Relaxed structures from a DFT study of the reaction H* + H* → H2(g) (recombinative desorption) at two top atoms that surface each other across a trough (Ge-H and Sn-H) on H-covered Ge(110)

They can include metastable forms and reference structures, such as a clean host or a free molecule. Learned potentials proposed many of the starting structures, and made any amorphous part.

A slab (Ge59H22Sn), relaxed in r2SCAN+rVV10 with the first 24 atoms held:
82
Lattice="12.0007 0 0 0 11.3144 0 0 0 25" pbc="T T F"
H 0 0.889 6
H 4 0.889 6
H 8.001 0.889 6
H 2 3.354 6
H 6 3.354 6
H 10.001 3.354 6
H 0 6.546 6
H 4 6.546 6
H 8.001 6.546 6
H 2 9.011 6
H 6 9.011 6
H 10.001 9.011 6
Ge 0 0 7.257
Ge 4 0 7.257
Ge 8.001 0 7.257
Ge 2 4.243 7.257
Ge 6 4.243 7.257
Ge 10.001 4.243 7.257
Ge 0 5.657 7.257
Ge 4 5.657 7.257
Ge 8.001 5.657 7.257
Ge 2 9.9 7.257
Ge 6 9.9 7.257
Ge 10.001 9.9 7.257
Ge 3.999 1.407 9.247
Ge 8.005 1.412 9.237
Ge 11.997 1.408 9.245
Ge 1.999 2.817 9.228
Ge 6 2.818 9.229
Ge 10.002 2.825 9.234
Ge 0.002 7.072 9.236
Ge 3.996 7.088 9.227
Ge 8.003 7.074 9.236
Ge 1.995 8.495 9.248
Ge 6.004 8.488 9.236
Ge 10.003 8.489 9.24
Ge 0.011 0 11.243
Ge 7.999 0.002 11.228
Ge 1.987 4.232 11.223
Ge 6.011 4.24 11.22
Ge 10.004 4.232 11.228
Ge 3.998 5.626 11.194
Ge 8.011 5.656 11.227
Ge 11.994 5.656 11.225
Ge 6.001 9.901 11.227
Ge 10.005 9.896 11.241
Ge 3.99 11.304 11.239
Ge 1.994 9.881 11.265
Ge 8.014 1.405 13.235
Ge 2.003 2.778 13.185
Ge 5.981 2.794 13.185
Ge 10.017 2.809 13.216
Ge 0.027 7.083 13.201
Ge 3.969 7.146 13.156
Ge 8.008 7.082 13.209
Ge 6.016 8.501 13.226
Ge 10.014 8.491 13.241
Ge 3.997 1.363 13.27
Ge 11.993 1.358 13.282
Ge 1.977 8.559 13.33
Ge 3.989 5.488 14.897
Ge 1.955 4.237 15.185
Ge 6.033 4.25 15.186
Ge 9.999 4.238 15.185
Ge 8.021 5.652 15.179
Ge 11.976 5.653 15.174
Ge 5.991 9.944 15.189
Ge 10.021 9.939 15.201
Ge 8.007 11.279 15.193
Ge 0.048 11.279 15.297
Ge 3.97 11.288 15.281
Sn 2.022 9.558 15.824
H 8.001 0.879 16.434
H 4.244 0.986 16.419
H 11.775 0.98 16.433
H 2.067 3.347 16.434
H 5.934 3.364 16.439
H 0.006 6.515 16.448
H 6.033 8.992 16.404
H 9.964 9.006 16.429
H 9.992 3.366 16.453
H 8.001 6.516 16.452

A slab (Ge59H22Sn), relaxed in r2SCAN+rVV10 with the first 24 atoms held:
82
Lattice="12.0007 0 0 0 11.3144 0 0 0 25" pbc="T T F"
H 0 0.889 6
H 4 0.889 6
H 8.001 0.889 6
H 2 3.354 6
H 6 3.354 6
H 10.001 3.354 6
H 0 6.546 6
H 4 6.546 6
H 8.001 6.546 6
H 2 9.011 6
H 6 9.011 6
H 10.001 9.011 6
Ge 0 0 7.257
Ge 4 0 7.257
Ge 8.001 0 7.257
Ge 2 4.243 7.257
Ge 6 4.243 7.257
Ge 10.001 4.243 7.257
Ge 0 5.657 7.257
Ge 4 5.657 7.257
Ge 8.001 5.657 7.257
Ge 2 9.9 7.257
Ge 6 9.9 7.257
Ge 10.001 9.9 7.257
Ge 0.002 1.42 9.236
Ge 4.001 1.422 9.234
Ge 7.999 1.413 9.234
Ge 2 2.831 9.242
Ge 6.006 2.828 9.238
Ge 9.995 2.825 9.235
Ge 4.004 7.068 9.241
Ge 8 7.075 9.238
Ge 11.997 7.072 9.236
Ge 2.003 8.475 9.229
Ge 5.999 8.488 9.236
Ge 10 8.49 9.239
Ge 4.013 0.006 11.234
Ge 7.992 0.017 11.237
Ge 11.995 0.006 11.24
Ge 2.01 4.245 11.233
Ge 5.999 4.244 11.224
Ge 9.995 4.244 11.218
Ge 11.997 5.647 11.217
Ge 4.011 5.662 11.238
Ge 7.997 5.67 11.236
Ge 2.004 9.921 11.211
Ge 6.006 9.898 11.232
Ge 9.991 9.911 11.232
Ge 2.034 8.358 13.134
Ge 0.012 1.468 13.204
Ge 4.01 1.476 13.19
Ge 7.982 1.451 13.222
Ge 9.983 2.859 13.233
Ge 11.976 7.041 13.216
Ge 7.993 7.075 13.239
Ge 5.97 8.467 13.207
Ge 10 8.483 13.211
Ge 2.012 2.889 13.276
Ge 6.007 2.91 13.272
Ge 4.032 6.963 13.308
Sn 2.027 10.053 15.093
Ge 8.003 0.01 15.18
Ge 4.191 0.113 15.244
Ge 9.989 4.289 15.204
Ge 2.116 4.361 15.233
Ge 5.876 4.372 15.243
Ge 0.025 5.624 15.196
Ge 7.964 5.641 15.21
Ge 6.058 9.901 15.177
Ge 9.956 9.912 15.182
Ge 11.845 0.096 15.253
Ge 3.983 5.958 15.571
H 1.983 3.392 16.432
H 6.015 3.399 16.438
H 9.988 3.365 16.438
H 8.027 6.579 16.434
H 11.982 6.598 16.395
H 8.003 0.874 16.454
H 11.81 1.028 16.474
H 4.217 1.05 16.461
H 6.03 9.05 16.457
H 9.972 9.051 16.457

A slab (Ge59H24Sn), relaxed in r2SCAN+rVV10 with the first 24 atoms held:
84
Lattice="12.0007 0 0 0 11.3144 0 0 0 25" pbc="T T F"
H 0 0.889 6
H 4 0.889 6
H 8.001 0.889 6
H 2 3.354 6
H 6 3.354 6
H 10.001 3.354 6
H 0 6.546 6
H 4 6.546 6
H 8.001 6.546 6
H 2 9.011 6
H 6 9.011 6
H 10.001 9.011 6
Ge 0 0 7.257
Ge 4 0 7.257
Ge 8.001 0 7.257
Ge 2 4.243 7.257
Ge 6 4.243 7.257
Ge 10.001 4.243 7.257
Ge 0 5.657 7.257
Ge 4 5.657 7.257
Ge 8.001 5.657 7.257
Ge 2 9.9 7.257
Ge 6 9.9 7.257
Ge 10.001 9.9 7.257
Ge 0.002 1.413 9.241
Ge 3.999 1.413 9.241
Ge 8.001 1.414 9.234
Ge 2 2.826 9.237
Ge 6.001 2.824 9.233
Ge 10 2.824 9.233
Ge 0.002 7.074 9.235
Ge 3.998 7.074 9.235
Ge 8.001 7.079 9.231
Ge 2 8.489 9.241
Ge 5.998 8.486 9.235
Ge 10.003 8.486 9.235
Ge 8 0.002 11.226
Ge 2 4.238 11.23
Ge 6.007 4.248 11.215
Ge 9.994 4.248 11.215
Ge 4.003 5.651 11.219
Ge 8 5.669 11.221
Ge 11.997 5.651 11.219
Ge 2 9.895 11.244
Ge 6.001 9.901 11.227
Ge 10 9.901 11.227
Ge 0 11.313 11.239
Ge 4 11.313 11.239
Ge 4.013 1.428 13.224
Ge 8 1.423 13.213
Ge 11.987 1.428 13.224
Ge 2 2.826 13.228
Ge 6.007 2.844 13.209
Ge 9.993 2.844 13.209
Ge 4.006 7.057 13.212
Ge 8 7.078 13.218
Ge 11.995 7.057 13.212
Ge 2 8.453 13.222
Ge 5.996 8.487 13.219
Ge 10.005 8.487 13.219
Ge 4.115 0.079 15.248
Ge 11.885 0.079 15.248
Ge 2 4.26 15.197
Ge 6.007 4.261 15.189
Ge 9.993 4.261 15.189
Ge 4.004 5.638 15.191
Ge 11.996 5.638 15.191
Ge 8 5.651 15.19
Ge 6.026 9.921 15.187
Ge 9.974 9.921 15.187
Ge 8 11.306 15.181
Sn 2 9.91 15.398
H 8 0.881 16.439
H 6.015 3.36 16.439
H 9.985 3.36 16.439
H 4.006 6.544 16.437
H 8 6.547 16.443
H 11.994 6.544 16.437
H 6.023 9.032 16.445
H 9.978 9.032 16.445
H 4.247 1.026 16.455
H 11.753 1.026 16.455
H 1.999 3.362 16.45
H 2 8.902 16.794

A slab (Ge59H22Sn), relaxed in r2SCAN+rVV10 with the first 24 atoms held:
82
Lattice="12.0007 0 0 0 11.3144 0 0 0 25" pbc="T T F"
H 0 0.889 6
H 4 0.889 6
H 8.001 0.889 6
H 2 3.354 6
H 6 3.354 6
H 10.001 3.354 6
H 0 6.546 6
H 4 6.546 6
H 8.001 6.546 6
H 2 9.011 6
H 6 9.011 6
H 10.001 9.011 6
Ge 0 0 7.257
Ge 4 0 7.257
Ge 8.001 0 7.257
Ge 2 4.243 7.257
Ge 6 4.243 7.257
Ge 10.001 4.243 7.257
Ge 0 5.657 7.257
Ge 4 5.657 7.257
Ge 8.001 5.657 7.257
Ge 2 9.9 7.257
Ge 6 9.9 7.257
Ge 10.001 9.9 7.257
Ge 0 1.413 9.242
Ge 3.999 1.413 9.242
Ge 8.001 1.413 9.235
Ge 2 2.824 9.237
Ge 6.002 2.823 9.234
Ge 9.999 2.824 9.234
Ge 0.001 7.073 9.235
Ge 3.999 7.077 9.232
Ge 8.001 7.077 9.234
Ge 2 8.487 9.239
Ge 6 8.487 9.236
Ge 10.002 8.488 9.238
Ge 0 -0.001 11.241
Ge 4.001 -0.001 11.241
Ge 7.998 0.005 11.229
Ge 1.999 4.237 11.231
Ge 6.006 4.246 11.221
Ge 9.997 4.241 11.219
Ge 4.003 5.645 11.214
Ge 11.996 5.65 11.219
Ge 8.003 5.665 11.226
Ge 1.999 9.902 11.24
Ge 6.002 9.901 11.228
Ge 9.998 9.9 11.232
Ge 4.007 1.423 13.233
Ge 8.001 1.423 13.222
Ge 11.995 1.413 13.238
Ge 2.001 2.826 13.232
Ge 6.001 2.847 13.221
Ge 9.998 2.836 13.218
Ge 4.001 7.065 13.213
Ge 8.001 7.078 13.219
Ge 11.998 7.058 13.207
Ge 2 8.457 13.227
Ge 5.997 8.487 13.216
Ge 10.006 8.486 13.222
Ge 2.005 4.278 15.208
Ge 5.989 4.288 15.21
Ge 9.993 4.261 15.192
Ge 11.992 5.642 15.186
Ge 3.991 5.683 15.216
Ge 8.001 5.653 15.192
Ge 6.029 9.921 15.183
Ge 9.981 9.919 15.19
Ge 8.005 11.302 15.183
Ge 11.919 0.043 15.269
Ge 4.097 0.053 15.261
Sn 2.015 9.813 15.483
H 8.003 0.878 16.44
H 9.987 3.364 16.444
H 8.019 6.554 16.441
H 11.987 6.562 16.423
H 6.036 9.017 16.431
H 9.962 9.021 16.442
H 4.259 1.015 16.454
H 11.753 1.008 16.459
H 1.995 3.369 16.453
H 6.01 3.375 16.45
